Relaxed structures from a DFT study of these cases:
- an O vacancy with 2 N in place of 2 O beside it near the interface of amorphous Al2O3 on amorphous InGaZnO4
- an O vacancy near the interface of amorphous Al2O3 on amorphous InGaZnO4

They can include metastable forms and reference structures, such as a clean host or a free molecule. Learned potentials proposed many of the starting structures, and made any amorphous part.

A periodic cell (Al52Ga20In20N2O155Zn20, charge +2), relaxed in HSE06:
269
Lattice="11 0 0 0 11 0 0 0 25.6374" pbc="T T T"
O 7.56 9.463 0.22
O 0.252 9.905 0.224
Ga 8.304 3.757 0.293
In 2.595 3.947 0.496
Zn 6.896 0.228 0.642
O 5.701 7.199 0.645
Zn 3.523 0.555 0.665
Ga 5.691 5.313 1.041
In 3.58 7.524 1.037
In 9.398 9.073 1.017
O 9.013 5.297 1.141
In 10.975 6.131 1.14
O 1.396 7.712 1.111
O 5.82 3.222 1.168
O 3.842 5.394 1.314
O 9.085 2.657 1.581
Zn 10.994 2.892 1.6
O 3.331 9.835 1.601
O 0.405 0.96 1.719
O 3.078 2.211 1.687
Zn 1.456 9.65 1.799
O 0.953 4.456 2.2
O 5.805 0.297 2.335
O 9.692 7.549 2.504
O 8.805 10.56 2.474
Ga 5.727 2.113 2.561
O 6.398 5.556 2.837
Zn 8.485 5.842 2.953
O 4.3 7.718 3.038
Ga 10.37 0.293 3.057
Zn 8.783 2.847 3.443
Ga 2.802 2.026 3.48
O 0.433 9.746 3.491
In 4.277 9.895 3.466
O 1.076 6.704 3.722
O 7.098 2.089 3.826
O 4.567 2.689 3.933
Zn 4.975 4.692 3.908
Ga 10.782 7.997 3.925
Ga 1.412 4.87 3.97
In 7.377 10.931 4.093
O 2.945 0.375 4.217
Zn 2.9 7.127 4.214
In 6.071 7.35 4.158
O 9.419 4.41 4.353
O 6.056 9.389 4.371
O 10.077 1.455 4.455
O 1.628 3.012 4.466
O 3.238 5.198 4.616
O 7.984 6.868 4.854
Zn 1.631 10.17 5.033
O 2.978 8.811 5.12
Ga 5.735 2.43 5.477
Zn 10.873 3.194 5.487
O 6.223 4.236 5.472
O 8.716 10.108 5.51
O 10.654 8.178 5.727
O 6.516 0.87 5.926
O 0.865 4.943 5.918
In 8.273 5.037 5.931
O 5.218 6.924 6.038
In 9.835 0.563 6.431
In 2.759 4.123 6.47
In 8.657 8.233 6.474
Zn 0.316 6.601 6.689
O 4.255 2.551 6.756
O 0.878 10.773 6.755
In 3.887 8.233 6.896
O 9.847 2.614 7.064
Zn 5.651 5.322 7.077
Zn 2.709 0.903 7.161
O 9.406 6.324 7.28
O 4.138 10.366 7.276
O 1.717 2.613 7.465
O 1.745 7.694 7.622
In 6.466 10.756 7.616
O 7.403 4.502 7.793
O 7.11 8.746 7.787
O 3.905 5.185 7.927
Ga 0.849 9.303 7.914
O 8.517 0.448 8.098
In 8.158 2.586 8.47
Ga 4.497 2.417 8.612
O 6.213 1.829 8.702
O 10.176 9.11 8.687
In 0.351 3.033 8.914
Zn 8.649 5.561 8.939
O 4.234 8.218 8.994
O 3.4 1.011 9.202
Ga 3.952 10.131 9.161
O 2.014 9.714 9.36
O 9.516 3.839 9.612
Zn 2.278 7.649 9.64
O 0.05 1.156 9.724
Ga 4.318 5.341 9.732
In 6.358 8.132 9.659
O 5.783 10.35 9.661
O 5.993 6.047 9.912
In 9.455 10.911 9.913
O 4.344 3.497 10.096
Zn 1.73 0.398 10.241
O 8.393 7.035 10.18
Ga 9.977 7.975 10.206
O 1.682 3.958 10.368
O 0.497 6.989 10.373
Zn 6.311 1.08 10.577
O 8.209 1.494 10.557
O 3.232 6.357 10.886
Ga 2.987 2.976 11.308
O 9.802 9.445 11.353
Zn 7.183 5.941 11.589
In 9.228 2.895 11.654
In 1.004 5.473 11.65
O 5.859 8.565 11.709
O 2.119 1.428 11.771
O 3.36 9.391 11.865
Ga 4.261 7.538 12.024
O 5.424 1.183 12.235
O 10.706 4.011 12.386
O 7.809 4.262 12.381
Zn 5.036 10.3 12.446
O 5.678 6.399 12.826
O 10.004 1.246 12.944
O 3.834 3.453 12.863
Ga 0.896 1.232 13.117
O 8.335 7.741 13.131
Ga 9.738 8.905 13.164
Ga 2.267 9.114 13.348
O 0.524 8.216 13.388
O 3.218 7.385 13.536
Ga 5.167 2.324 13.633
Zn 4.573 5.029 13.617
Ga 6.614 8.112 13.601
O 0.969 5.524 13.756
O 6.21 9.939 13.999
O 1.451 10.724 13.963
Al 7.801 4.318 14.131
Al 0.053 4.024 14.165
O 1.026 2.567 14.306
N 6.115 3.737 14.616
Al 0.726 6.991 14.666
O 9.558 9.902 14.701
O 9.333 3.637 14.797
In 9.434 0.963 14.948
O 7.59 5.827 14.994
O 3.148 9.282 15.097
O 4.992 1.303 15.218
O 5.729 7.622 15.312
O 4.103 5.754 15.408
Al 3.66 7.564 15.376
Al 6.067 10.881 15.473
O 10.266 7.226 15.621
Al 1.994 10.451 15.707
O 3.014 3.444 15.848
Al 5.867 5.807 15.773
O 1.984 6.849 15.839
O 7.672 0.49 16.04
O 0.553 4.266 16.049
Al 1.403 2.547 16.094
Al 2.46 5.106 16.096
Al 8.709 6.556 16.135
N 5.901 3.918 16.151
Al 9.914 8.941 16.177
O 2.266 1.037 16.317
Al 4.499 2.659 16.367
O 0.535 9.663 16.413
O 10.58 1.858 16.476
O 8.253 8.26 16.484
Al 9.811 3.537 16.705
O 5.558 9.793 16.774
Al 6.528 8.251 16.917
O 8.941 5.112 17.139
O 8.147 2.779 17.285
O 3.958 7.701 17.318
O 6.628 6.314 17.36
Al 7.287 4.295 17.474
Al 7.839 1.127 17.725
O 2.758 10.19 17.692
O 4.303 1.977 17.949
O 2.483 5.219 17.864
Al 4.232 9.341 17.852
O 1.526 2.593 18.063
Al 1.033 9.577 18.123
Al 2.631 1.074 18.169
Al 2.734 6.888 18.337
O 10.316 3.494 18.512
O 10.188 9.069 18.505
O 6.47 0.513 18.642
O 9.311 0.741 18.647
O 1.374 7.942 18.612
Al 10.873 1.772 18.656
Al 1.139 4.304 18.674
O 6.675 8.455 18.704
O 0.876 0.208 18.834
O 0.085 5.731 18.89
Al 7.165 6.732 19.116
O 7.409 4.701 19.234
Al 9.418 5.021 19.201
O 8.909 6.806 19.274
Al 10.674 7.417 19.271
Al 5.123 1.502 19.484
O 4.539 9.354 19.639
Al 9.468 10.271 19.618
Al 6.365 9.944 19.8
O 3.345 0.891 19.886
O 3.474 6.716 19.938
O 0.43 1.909 20.447
O 1.866 4.236 20.357
O 5.952 6.364 20.36
O 5.982 2.79 20.465
O 7.989 10.14 20.481
Al 0.955 0.194 20.722
Al 4.844 7.75 20.729
Al 6.143 4.603 20.781
O 2.05 9.758 20.839
O 5.571 0.345 20.883
O 9.729 4.707 20.931
Al 3.744 10.463 20.943
O 0.064 7.474 20.999
Al 2.944 5.471 21.061
O 10.425 10.363 21.055
O 6.192 8.775 21.446
Al 1.281 2.991 21.482
O 4.363 4.561 21.645
Al 6.594 1.655 21.822
Al 0.03 5.776 21.793
Al 1.64 8.165 21.756
O 3.602 8.233 21.987
O 1.799 6.283 22.13
Al 7.584 9.611 22.12
O 8.256 2.341 22.255
O 7.173 4.839 22.3
Al 8.861 4.19 22.393
O 0.975 0.462 22.527
O 2.668 2.45 22.511
O 0.404 3.972 22.623
O 3.848 10.928 22.747
Al 4.13 3.352 22.914
Al 10.586 10.232 22.853
O 6.988 0.098 22.998
O 9.05 9.073 22.977
O 5.591 2.372 23.13
O 9.774 5.926 23.083
Al 2.448 0.84 23.298
O 0.749 8.852 23.259
O 5.031 6.456 23.62
Al 4.141 7.92 23.613
Al 6.577 5.76 23.698
Al 9.279 7.457 23.743
Al 5.339 10.84 23.714
Al 8.686 1.715 23.869
O 9.98 0.524 24.176
O 9.305 3.54 24.213
O 7.583 7.162 24.179
O 5.356 9.134 24.228
Al 0.095 3.923 24.32
O 4.059 3.472 24.684
O 2.825 8.059 24.75
O 2.128 0.526 24.958
Al 5.703 2.627 25.017
Al 1.036 8.395 24.991
O 6.708 4.627 25.111
O 5.178 0.801 25.219
O 7.485 1.954 25.175
O 1.006 5.112 25.224
O 10.267 7.65 25.213
Al 6.547 8.217 25.168
O 0.571 2.562 25.327
Al 0.419 0.737 25.477

A periodic cell (Al52Ga20In20N2O155Zn20, charge +1, net moment 1 μB), relaxed in HSE06:
269
Lattice="11 0 0 0 11 0 0 0 25.6374" pbc="T T T"
O 7.589 9.474 0.227
O 0.276 9.914 0.227
Ga 8.316 3.758 0.302
In 2.599 3.961 0.483
O 5.705 7.193 0.631
Zn 6.944 0.243 0.668
Zn 3.567 0.554 0.681
In 9.418 9.083 1.047
Ga 5.698 5.313 1.067
O 8.991 5.328 1.083
In 3.591 7.524 1.065
O 1.404 7.717 1.126
O 5.854 3.241 1.168
In 10.961 6.143 1.163
O 3.846 5.402 1.298
O 3.072 2.224 1.635
O 9.095 2.685 1.61
Zn 0.001 2.893 1.611
O 3.345 9.82 1.593
O 0.407 0.964 1.727
Zn 1.466 9.655 1.821
O 0.92 4.478 2.187
O 5.815 0.296 2.33
O 9.636 7.548 2.527
O 8.795 10.589 2.465
Ga 5.801 2.121 2.556
O 6.382 5.582 2.862
Zn 8.44 5.809 2.926
Ga 10.36 0.312 3.067
O 4.301 7.71 3.072
Ga 2.839 2.034 3.427
Zn 8.838 2.881 3.505
O 0.387 9.733 3.477
In 4.272 9.892 3.468
O 1.033 6.724 3.699
O 7.154 2.075 3.804
O 4.593 2.689 3.864
Zn 4.977 4.698 3.963
Ga 1.339 4.883 3.961
Ga 10.725 7.991 3.955
O 2.908 0.366 4.136
In 7.368 10.921 4.105
Zn 2.855 7.129 4.213
O 9.286 4.56 4.275
In 6.013 7.339 4.287
O 1.647 3.018 4.372
O 6.018 9.398 4.425
O 10.107 1.468 4.475
O 3.195 5.205 4.562
O 7.887 6.923 5.021
Zn 1.593 10.195 4.995
O 2.941 8.832 5.099
Ga 5.681 2.421 5.475
O 6.141 4.222 5.527
O 8.725 10.081 5.494
Zn 0.085 2.983 5.642
O 10.62 8.135 5.756
O 6.557 0.898 5.905
O 0.823 4.918 5.869
In 8.207 5.023 5.954
O 5.073 6.845 6.14
In 2.751 4.037 6.346
In 9.749 0.554 6.464
O 4.1 2.316 6.551
In 8.639 8.248 6.567
Zn 0.241 6.535 6.71
O 0.811 10.749 6.696
In 3.827 8.275 6.886
Zn 2.671 0.956 7.05
O 9.69 2.611 7.018
O 1.442 2.549 7.163
O 4.154 10.389 7.237
Zn 5.594 5.376 7.386
O 9.359 6.323 7.383
O 1.711 7.685 7.589
In 6.335 10.834 7.612
O 7.391 4.449 7.789
O 7.032 8.855 7.804
Ga 0.779 9.292 7.854
O 3.947 4.484 7.987
O 8.394 0.429 8.12
In 8.054 2.563 8.476
Ga 4.363 2.708 8.498
O 6.039 1.87 8.6
O 10.095 9.064 8.609
In 0.183 3.009 8.786
Zn 8.537 5.501 9.026
O 4.162 8.32 8.984
O 3.28 1.17 9.067
Ga 3.817 10.23 9.084
O 5.874 6.075 9.335
O 1.939 9.77 9.291
O 10.925 1.077 9.5
O 9.387 3.775 9.63
Zn 2.24 7.608 9.559
In 6.247 8.102 9.558
O 5.565 10.373 9.859
In 9.329 10.915 9.94
O 1.655 3.846 9.969
Zn 1.609 0.5 10.113
Ga 9.948 7.914 10.107
O 8.273 7.091 10.208
O 0.447 6.921 10.334
O 4.518 3.382 10.355
Ga 4.683 5.245 10.439
Zn 6.076 1.345 10.5
O 8.033 1.47 10.566
O 3.193 6.41 10.76
Ga 2.856 2.965 11.139
O 9.747 9.379 11.28
In 1.147 5.298 11.474
O 2.17 1.371 11.702
In 9.067 2.776 11.805
O 3.23 9.249 11.807
Zn 4.851 10.296 11.889
Zn 7.511 6.364 12.002
Ga 4.175 7.516 11.979
O 5.805 8.521 12.032
O 5.363 5.88 12.129
O 5.238 1.116 12.199
O 10.85 3.716 12.158
O 2.783 4.218 12.445
O 8.101 4.625 12.402
O 10.172 1.079 12.797
Ga 0.973 1.274 13.097
Ga 9.787 8.974 13.085
O 8.239 7.856 13.204
O 0.541 8.277 13.412
Ga 2.237 9.146 13.358
Zn 3.912 5.259 13.473
O 0.732 5.598 13.594
O 3.284 7.274 13.555
Ga 6.248 1.355 13.669
N 7.802 2.316 13.799
Ga 6.652 8.593 13.78
Al 0.117 4.005 13.871
O 1.547 10.775 13.978
Al 8.064 4.129 14.071
O 6.428 10.389 14.189
O 1.074 2.624 14.322
Al 0.687 6.959 14.617
O 9.51 9.951 14.59
In 9.283 1.079 14.808
O 9.645 4.046 14.866
O 7.458 5.559 14.979
O 3.09 9.208 15.095
O 5.777 7.676 15.23
O 5.366 1.425 15.379
O 4.177 5.709 15.373
Al 3.638 7.523 15.389
O 10.222 7.224 15.533
Al 1.968 10.435 15.723
Al 5.884 5.788 15.834
O 1.986 6.735 15.755
O 3.073 3.415 15.851
Al 6.248 10.964 15.884
Al 8.687 6.468 16.016
Al 9.856 8.965 16.021
Al 1.396 2.528 16.112
Al 2.47 5.043 16.193
O 7.911 0.259 16.349
O 2.265 1.018 16.333
O 10.554 1.917 16.363
Al 4.548 2.656 16.405
O 0.747 4.273 16.415
O 8.239 8.212 16.377
O 0.469 9.653 16.41
N 5.822 4.026 16.623
Al 9.918 3.612 16.699
O 5.535 9.725 16.855
Al 6.575 8.236 16.978
O 8.153 2.8 17.23
O 8.938 5.154 17.186
O 3.949 7.668 17.306
O 6.638 6.417 17.378
Al 7.348 4.291 17.644
O 2.725 10.15 17.678
Al 7.973 1.174 17.849
O 4.288 1.879 17.946
O 2.632 5.224 17.936
Al 4.186 9.3 17.895
O 1.545 2.543 18.136
Al 0.974 9.576 18.131
Al 2.626 1.035 18.196
Al 2.763 6.889 18.402
O 10.314 3.499 18.55
O 6.514 0.551 18.649
Al 1.158 4.323 18.557
O 1.397 7.946 18.595
O 10.217 9.092 18.634
O 6.798 8.504 18.745
O 9.384 0.838 18.827
Al 10.932 1.815 18.794
O 0.899 0.201 18.886
O 0.125 5.754 18.87
Al 7.234 6.781 19.173
O 7.492 4.739 19.341
Al 9.488 5.047 19.261
Al 10.712 7.431 19.31
O 8.964 6.821 19.368
Al 5.127 1.493 19.494
O 4.579 9.336 19.651
Al 9.513 10.307 19.706
Al 6.41 9.965 19.823
O 3.361 0.85 19.919
O 3.494 6.766 19.998
O 1.869 4.276 20.336
O 5.975 6.383 20.361
O 0.478 1.903 20.538
O 6.001 2.798 20.457
O 8.016 10.202 20.536
Al 1.004 0.182 20.781
Al 6.165 4.618 20.803
Al 4.886 7.76 20.785
O 5.6 0.345 20.892
O 2.076 9.736 20.866
O 9.803 4.701 20.977
O 0.136 7.449 21.028
Al 3.771 10.43 20.989
Al 2.966 5.474 21.067
O 10.464 10.373 21.134
Al 1.341 3.039 21.488
O 6.244 8.783 21.464
O 4.392 4.564 21.635
Al 6.619 1.662 21.824
Al 0.098 5.771 21.849
Al 1.681 8.164 21.796
O 3.655 8.308 22.021
O 1.875 6.297 22.183
Al 7.619 9.63 22.159
O 8.276 2.351 22.253
O 7.201 4.859 22.309
Al 8.88 4.203 22.409
O 2.712 2.457 22.507
O 1.035 0.429 22.584
O 0.5 4.013 22.659
O 3.893 10.95 22.776
Al 4.164 3.365 22.917
Al 10.626 10.232 22.913
O 7.017 0.116 23.023
O 9.076 9.077 23.014
O 5.627 2.394 23.13
O 9.811 5.935 23.112
Al 2.496 0.864 23.33
O 0.772 8.832 23.291
O 5.054 6.474 23.566
Al 4.17 7.938 23.644
Al 6.593 5.771 23.711
Al 5.376 10.854 23.747
Al 9.302 7.46 23.774
Al 8.713 1.725 23.869
O 10.004 0.537 24.192
O 9.333 3.545 24.197
O 7.601 7.167 24.196
Al 0.115 3.945 24.337
O 5.388 9.146 24.253
O 4.081 3.489 24.68
O 2.851 8.059 24.771
O 2.164 0.546 24.986
Al 5.734 2.66 25.021
Al 1.059 8.39 25.021
O 6.705 4.621 25.098
O 5.217 0.827 25.234
O 7.52 1.972 25.181
O 1.014 5.141 25.236
O 10.28 7.662 25.244
Al 6.577 8.226 25.193
O 0.589 2.577 25.332
Al 0.451 0.749 25.494

A periodic cell (Al52Ga20In20N2O155Zn20, charge +1, net moment 1 μB), relaxed in HSE06:
269
Lattice="11 0 0 0 11 0 0 0 25.6374" pbc="T T T"
O 7.597 9.484 0.241
O 0.266 9.923 0.248
Ga 8.296 3.748 0.318
In 2.595 3.966 0.503
Zn 6.899 0.24 0.643
O 5.703 7.194 0.615
Zn 3.584 0.54 0.684
Ga 5.701 5.321 1.081
O 9 5.319 1.066
In 10.967 6.143 1.146
In 3.593 7.533 1.066
O 1.403 7.717 1.111
In 9.419 9.087 1.09
O 5.887 3.244 1.178
O 3.849 5.412 1.303
O 3.088 2.218 1.621
O 9.069 2.676 1.628
Zn 10.975 2.888 1.632
O 3.353 9.789 1.572
O 0.402 0.966 1.755
Zn 1.48 9.648 1.825
O 5.729 0.3 2.241
O 0.924 4.468 2.169
O 9.669 7.517 2.529
Ga 5.813 2.095 2.551
O 8.836 10.541 2.567
O 6.409 5.585 2.866
Zn 8.463 5.77 2.919
Ga 10.404 0.298 3.132
O 4.368 7.717 3.068
Ga 2.877 2.013 3.414
In 4.349 9.896 3.426
Zn 8.836 2.825 3.54
O 0.429 9.707 3.485
O 1.103 6.709 3.669
O 7.152 1.991 3.816
O 4.623 2.678 3.865
Ga 1.371 4.866 3.938
Ga 10.779 7.952 3.948
Zn 5.026 4.687 3.987
O 2.955 0.339 4.108
Zn 2.923 7.113 4.211
O 1.673 2.993 4.341
O 9.273 4.527 4.266
In 6.079 7.355 4.306
In 7.502 10.91 4.263
O 6.104 9.419 4.39
O 10.1 1.444 4.531
O 3.227 5.182 4.547
Zn 1.659 10.152 4.976
O 7.937 6.932 5.069
O 3.016 8.809 5.101
Ga 5.716 2.379 5.482
O 6.181 4.181 5.536
Zn 0.085 2.913 5.604
O 10.692 8.083 5.742
O 8.823 10.109 5.686
O 0.826 4.869 5.825
O 6.64 0.909 6.004
In 8.236 5.013 5.965
O 5.114 6.807 6.131
In 2.759 3.994 6.3
O 4.107 2.277 6.515
Zn 0.294 6.481 6.698
In 8.742 8.227 6.653
O 0.916 10.699 6.693
In 9.854 0.512 6.761
In 3.89 8.246 6.894
Zn 2.696 0.903 7.011
O 1.452 2.522 7.128
O 9.691 2.608 7.06
O 4.221 10.349 7.25
Zn 5.606 5.333 7.385
O 9.422 6.248 7.386
O 1.793 7.602 7.573
In 6.404 10.822 7.709
O 7.408 4.446 7.808
O 7.042 8.815 7.802
Ga 0.84 9.202 7.805
O 3.935 4.453 7.962
O 8.412 0.412 8.353
In 8.03 2.561 8.51
Ga 4.337 2.682 8.46
O 10.142 8.901 8.454
O 6.01 1.881 8.604
In 0.189 3.023 8.732
O 3.274 1.147 9.02
Zn 8.568 5.492 9.027
O 4.191 8.281 9.01
Ga 3.829 10.191 9.079
O 10.925 0.997 9.222
O 5.868 6.03 9.345
O 1.955 9.719 9.27
In 6.268 8.057 9.538
Zn 2.238 7.555 9.555
O 9.422 3.784 9.66
O 5.548 10.386 9.887
Zn 1.592 0.506 9.977
O 1.596 3.846 9.999
Ga 9.946 7.933 10.037
O 8.271 7.08 10.203
In 9.383 0.191 10.326
O 4.483 3.358 10.359
Ga 4.668 5.224 10.444
O 0.431 6.92 10.357
Zn 5.963 1.46 10.525
O 7.9 1.672 10.624
O 3.172 6.372 10.78
Ga 2.815 2.965 11.136
O 9.71 9.353 11.243
In 1.093 5.293 11.52
O 2.134 1.342 11.607
In 9.05 2.945 11.768
O 3.23 9.234 11.786
Zn 4.856 10.288 11.853
Zn 7.485 6.413 11.999
Ga 4.162 7.509 11.975
O 5.329 5.873 12.139
O 5.798 8.509 12.073
O 10.159 0.995 12.241
O 5.216 1.103 12.248
O 10.811 3.777 12.3
O 7.995 4.658 12.439
O 2.727 4.161 12.493
Ga 0.864 1.218 12.927
Ga 9.769 8.977 13.05
O 8.227 7.875 13.24
Ga 2.211 9.136 13.312
O 0.504 8.278 13.405
Zn 3.87 5.257 13.452
O 0.762 5.609 13.639
O 3.251 7.282 13.551
Ga 6.284 1.317 13.673
N 7.853 2.288 13.809
Ga 6.627 8.603 13.805
O 1.463 10.761 13.892
Al 0.133 4.03 14.048
Al 8.012 4.131 14.094
O 6.449 10.396 14.241
O 0.826 2.418 14.298
O 9.52 10.04 14.535
Al 0.662 6.985 14.631
In 9.239 1.123 14.931
O 9.56 4.058 14.906
O 7.407 5.568 14.998
O 3.039 9.23 15.067
O 5.73 7.685 15.243
O 5.39 1.455 15.387
O 4.125 5.715 15.365
Al 3.594 7.542 15.38
O 10.179 7.26 15.521
Al 1.895 10.451 15.643
O 3.037 3.395 15.774
Al 5.829 5.811 15.838
O 1.951 6.772 15.782
Al 6.23 10.986 15.928
Al 8.644 6.5 16.005
Al 9.81 9.007 15.97
Al 1.366 2.506 16.057
O 0.707 4.261 16.082
Al 2.425 5.039 16.131
O 2.225 1.005 16.303
O 8.192 8.258 16.337
O 7.901 0.271 16.405
Al 4.52 2.674 16.381
O 0.418 9.685 16.386
O 10.514 1.929 16.473
N 5.777 4.054 16.64
Al 9.874 3.656 16.703
O 5.495 9.737 16.863
Al 6.538 8.252 16.98
O 8.121 2.845 17.247
O 8.925 5.203 17.196
O 3.918 7.67 17.3
O 6.626 6.432 17.38
Al 7.314 4.349 17.645
O 2.694 10.165 17.683
Al 7.933 1.223 17.889
O 4.248 1.899 17.924
O 2.538 5.207 17.886
Al 4.141 9.304 17.895
O 1.529 2.598 18.069
Al 0.947 9.603 18.107
Al 2.595 1.047 18.168
Al 2.707 6.88 18.367
O 10.333 3.56 18.522
O 6.467 0.579 18.638
O 1.366 7.969 18.572
O 10.202 9.132 18.647
Al 10.905 1.838 18.716
Al 1.169 4.32 18.692
O 6.775 8.523 18.741
O 0.872 0.24 18.846
O 9.348 0.889 18.853
O 0.136 5.776 18.913
Al 7.221 6.809 19.184
O 7.485 4.777 19.346
Al 9.475 5.088 19.263
Al 10.702 7.47 19.32
O 8.956 6.857 19.364
Al 5.088 1.525 19.484
O 4.548 9.351 19.647
Al 9.489 10.345 19.71
Al 6.375 9.982 19.824
O 3.322 0.885 19.904
O 3.461 6.758 19.963
O 5.985 2.822 20.442
O 1.894 4.265 20.376
O 5.95 6.403 20.356
O 0.479 1.95 20.479
O 7.986 10.225 20.525
Al 0.986 0.225 20.753
Al 6.15 4.64 20.813
Al 4.853 7.776 20.768
O 5.561 0.372 20.877
O 2.052 9.769 20.857
O 9.791 4.722 20.973
O 0.118 7.486 21.038
Al 3.743 10.468 20.972
Al 2.962 5.501 21.09
O 10.446 10.423 21.13
O 6.215 8.805 21.448
Al 1.325 3.024 21.518
O 4.385 4.586 21.643
Al 6.605 1.683 21.819
Al 1.663 8.197 21.802
Al 0.076 5.797 21.856
O 3.624 8.296 22.011
Al 7.6 9.641 22.149
O 8.267 2.365 22.248
O 1.846 6.312 22.182
O 7.194 4.88 22.307
Al 8.874 4.221 22.414
O 2.71 2.477 22.529
O 1.02 0.498 22.556
O 0.467 4.013 22.661
O 3.867 10.953 22.762
Al 4.159 3.392 22.933
Al 10.615 10.271 22.907
O 6.989 0.128 22.998
O 9.063 9.096 22.997
O 5.623 2.428 23.12
O 9.789 5.959 23.107
Al 2.482 0.875 23.338
O 0.769 8.884 23.292
O 5.045 6.481 23.546
Al 4.162 7.944 23.638
Al 6.585 5.785 23.717
Al 5.356 10.858 23.724
Al 9.288 7.485 23.776
Al 8.714 1.747 23.867
O 9.999 0.548 24.189
O 9.323 3.554 24.198
O 7.589 7.187 24.191
O 5.386 9.155 24.243
Al 0.107 3.935 24.348
O 4.082 3.509 24.692
O 2.842 8.068 24.76
O 2.153 0.539 24.989
Al 5.732 2.676 25.019
Al 1.052 8.411 25.022
O 6.696 4.629 25.095
O 5.198 0.845 25.192
O 7.513 1.974 25.171
O 1.018 5.136 25.223
O 10.274 7.681 25.238
Al 6.577 8.244 25.198
O 0.569 2.57 25.348
Al 0.447 0.75 25.522
